Relaxed structures: F-43m LiAlSi(110) on R-3m RbHoSe2(10-14)

3 cells of LiAlSi(110) on 2 of RbHoSe2(10-14), with [1-10] along [1-210]; the film is strained by +4.4% and −0.1% in the plane and −0.9% along its normal. The learned potential PET-MAD placed the film on the substrate, for up to three pairs of terminations. DFT then relaxed up to 6 Å on each side of the interface, with the rest of the substrate held and the rest of the film rigid, and the same atoms of each slab alone.

The interface (33 Al, 12 Ho, 33 Li, 12 Rb, 24 Se and 33 Si atoms), relaxed in r2SCAN+rVV10:
147
Lattice="4.1762 0 0 0 18.5086 0 0 0 53.76" pbc="T T F"
Se 0.002 2.468 7.11
Rb 2.094 8.978 7.099
Se 0.002 11.722 7.11
Rb 2.094 18.232 7.099
Ho 2.086 4.283 7.596
Se 0 6.285 7.559
Ho 2.086 13.538 7.596
Se 0 15.54 7.559
Rb 0.001 1.654 10.425
Se 2.087 4.351 10.356
Ho 4.174 6.362 10.442
Rb 0.001 10.908 10.425
Se 2.087 13.605 10.356
Ho 4.174 15.616 10.442
Se 2.087 8.289 10.651
Se 2.087 17.543 10.651
Se 0 6.275 13.353
Se 0 15.529 13.353
Rb 2.088 3.6 13.573
Ho 2.088 8.228 13.573
Rb 2.088 12.855 13.573
Ho 2.088 17.482 13.573
Se 0 0.926 13.793
Se 0 10.18 13.793
Se 2.088 8.159 16.44
Se 2.088 17.414 16.44
Ho 0 0.858 16.66
Rb 0 5.485 16.66
Ho 0 10.112 16.66
Rb 0 14.739 16.66
Se 2.088 2.811 16.88
Se 2.088 12.065 16.88
Se 4.176 0.801 19.521
Se 4.176 10.059 19.507
Rb 2.088 7.39 19.657
Ho 2.088 11.979 19.7
Ho 2.087 2.771 19.807
Rb 2.087 16.619 19.784
Se 4.176 4.67 19.979
Se 4.176 13.981 20.029
Se 2.087 11.787 22.475
Rb 4.176 18.387 22.641
Se 2.087 2.768 22.825
Se 2.087 6.715 22.786
Ho 4.175 13.592 22.847
Ho 4.175 4.825 22.869
Rb 4.175 9.292 23.052
Se 2.087 15.47 23.582
Li 2.087 6.99 25.244
Li 2.088 1.316 25.306
Li 2.087 13.762 25.544
Si 4.175 12.065 25.668
Si 4.175 5.489 25.832
Al 2.087 16.796 25.836
Si 4.175 18.154 25.824
Al 2.086 10.846 26.131
Al 2.087 4.28 26.222
Si 2.086 8.787 27.601
Al 4.174 7.252 27.68
Li 4.174 10.336 27.832
Al 4.175 13.507 27.806
Si 2.087 15.014 27.783
Li 4.175 16.559 27.806
Al 4.175 1.01 27.859
Si 2.087 2.485 27.869
Li 4.175 3.984 27.987
Si 4.175 5.782 29.846
Li 2.086 7.339 29.806
Li 2.086 1.024 29.93
Al 2.087 4.233 29.869
Al 2.087 10.386 29.852
Si 4.175 11.907 29.859
Li 2.087 13.474 29.85
Al 2.087 16.529 29.882
Si 4.175 18.042 29.935
Al 4.175 1.103 31.943
Si 2.087 2.646 31.943
Li 4.175 4.188 31.943
Al 4.175 7.273 31.943
Si 2.087 8.815 31.943
Li 4.175 10.357 31.943
Al 4.175 13.442 31.943
Si 2.087 14.985 31.943
Li 4.175 16.527 31.943
Li 2.087 1.103 34.014
Al 2.087 4.188 34.014
Si 4.175 5.73 34.014
Li 2.087 7.273 34.014
Al 2.087 10.357 34.014
Si 4.175 11.9 34.014
Li 2.087 13.442 34.014
Al 2.087 16.527 34.014
Si 4.175 18.069 34.014
Al 4.175 1.103 36.085
Si 2.087 2.646 36.085
Li 4.175 4.188 36.085
Al 4.175 7.273 36.085
Si 2.087 8.815 36.085
Li 4.175 10.357 36.085
Al 4.175 13.442 36.085
Si 2.087 14.985 36.085
Li 4.175 16.527 36.085
Li 2.087 1.103 38.156
Al 2.087 4.188 38.156
Si 4.175 5.73 38.156
Li 2.087 7.273 38.156
Al 2.087 10.357 38.156
Si 4.175 11.9 38.156
Li 2.087 13.442 38.156
Al 2.087 16.527 38.156
Si 4.175 18.069 38.156
Al 4.175 1.103 40.228
Si 2.087 2.646 40.228
Li 4.175 4.188 40.228
Al 4.175 7.273 40.228
Si 2.087 8.815 40.228
Li 4.175 10.357 40.228
Al 4.175 13.442 40.228
Si 2.087 14.985 40.228
Li 4.175 16.527 40.228
Li 2.087 1.1 42.282
Al 2.088 4.206 42.296
Si 4.175 5.741 42.27
Li 2.087 7.269 42.282
Al 2.088 10.376 42.296
Si 4.175 11.911 42.27
Li 2.087 13.439 42.282
Al 2.088 16.545 42.296
Si 4.175 18.08 42.27
Li 0 4.114 44.276
Li 0 10.283 44.276
Li 0 16.453 44.276
Al 0.001 1.049 44.395
Si 2.088 2.581 44.378
Al 0.001 7.218 44.395
Si 2.088 8.751 44.378
Al 0.001 13.388 44.395
Si 2.088 14.92 44.378
Al 2.088 4.566 45.928
Al 2.088 10.735 45.928
Al 2.088 16.905 45.928
Si 0 5.722 46.433
Si 0 11.891 46.433
Si 0 18.061 46.433
Li 2.087 1.175 46.702
Li 2.087 7.345 46.702
Li 2.087 13.514 46.702

The strained slab of F-43m LiAlSi(110) alone (33 Al, 33 Li and 33 Si atoms), relaxed in r2SCAN+rVV10:
99
Lattice="4.1762 0 0 0 18.5086 0 0 0 34.56" pbc="T T F"
Li 2.085 1.183 6.626
Li 2.085 7.354 6.626
Li 2.085 13.523 6.625
Si 4.173 5.745 6.907
Si 4.173 11.914 6.907
Si 4.173 18.084 6.907
Al 2.085 4.562 7.386
Al 2.085 10.731 7.386
Al 2.085 16.901 7.385
Al 4.173 1.079 8.959
Si 2.085 2.601 8.952
Al 4.173 7.248 8.959
Si 2.085 8.771 8.952
Al 4.173 13.417 8.959
Si 2.085 14.94 8.952
Li 4.173 4.132 9.085
Li 4.173 10.301 9.085
Li 4.173 16.471 9.085
Li 2.084 1.126 11.064
Al 2.084 4.226 11.069
Si 4.172 5.757 11.078
Li 2.084 7.295 11.064
Al 2.084 10.396 11.069
Si 4.172 11.926 11.078
Li 2.084 13.465 11.064
Al 2.084 16.565 11.069
Si 4.172 18.096 11.078
Al 4.171 1.12 13.137
Si 2.083 2.662 13.137
Li 4.171 4.204 13.137
Al 4.171 7.289 13.137
Si 2.083 8.832 13.137
Li 4.171 10.374 13.137
Al 4.171 13.459 13.137
Si 2.083 15.001 13.137
Li 4.171 16.543 13.137
Li 2.083 1.12 15.208
Al 2.083 4.204 15.208
Si 4.171 5.747 15.208
Li 2.083 7.289 15.208
Al 2.083 10.374 15.208
Si 4.171 11.916 15.208
Li 2.083 13.459 15.208
Al 2.083 16.543 15.208
Si 4.171 18.086 15.208
Al 4.171 1.12 17.279
Si 2.083 2.662 17.279
Li 4.171 4.204 17.279
Al 4.171 7.289 17.279
Si 2.083 8.832 17.279
Li 4.171 10.374 17.279
Al 4.171 13.459 17.279
Si 2.083 15.001 17.279
Li 4.171 16.543 17.279
Li 2.083 1.12 19.35
Al 2.083 4.204 19.35
Si 4.171 5.747 19.35
Li 2.083 7.289 19.35
Al 2.083 10.374 19.35
Si 4.171 11.916 19.35
Li 2.083 13.459 19.35
Al 2.083 16.543 19.35
Si 4.171 18.086 19.35
Al 4.171 1.12 21.422
Si 2.083 2.662 21.422
Li 4.171 4.204 21.422
Al 4.171 7.289 21.422
Si 2.083 8.832 21.422
Li 4.171 10.374 21.422
Al 4.171 13.459 21.422
Si 2.083 15.001 21.422
Li 4.171 16.543 21.422
Li 2.084 1.116 23.476
Al 2.085 4.222 23.49
Si 4.172 5.758 23.463
Li 2.084 7.285 23.476
Al 2.085 10.392 23.49
Si 4.172 11.927 23.463
Li 2.084 13.455 23.476
Al 2.085 16.561 23.49
Si 4.172 18.097 23.463
Li 4.173 4.13 25.469
Li 4.173 10.3 25.469
Li 4.173 16.469 25.469
Al 4.174 1.065 25.589
Si 2.084 2.597 25.572
Al 4.174 7.235 25.589
Si 2.084 8.767 25.572
Al 4.174 13.404 25.589
Si 2.084 14.936 25.572
Al 2.085 4.582 27.122
Al 2.085 10.751 27.122
Al 2.085 16.921 27.122
Si 4.173 5.738 27.627
Si 4.173 11.908 27.627
Si 4.173 18.077 27.627
Li 2.084 1.192 27.896
Li 2.084 7.361 27.896
Li 2.084 13.531 27.896
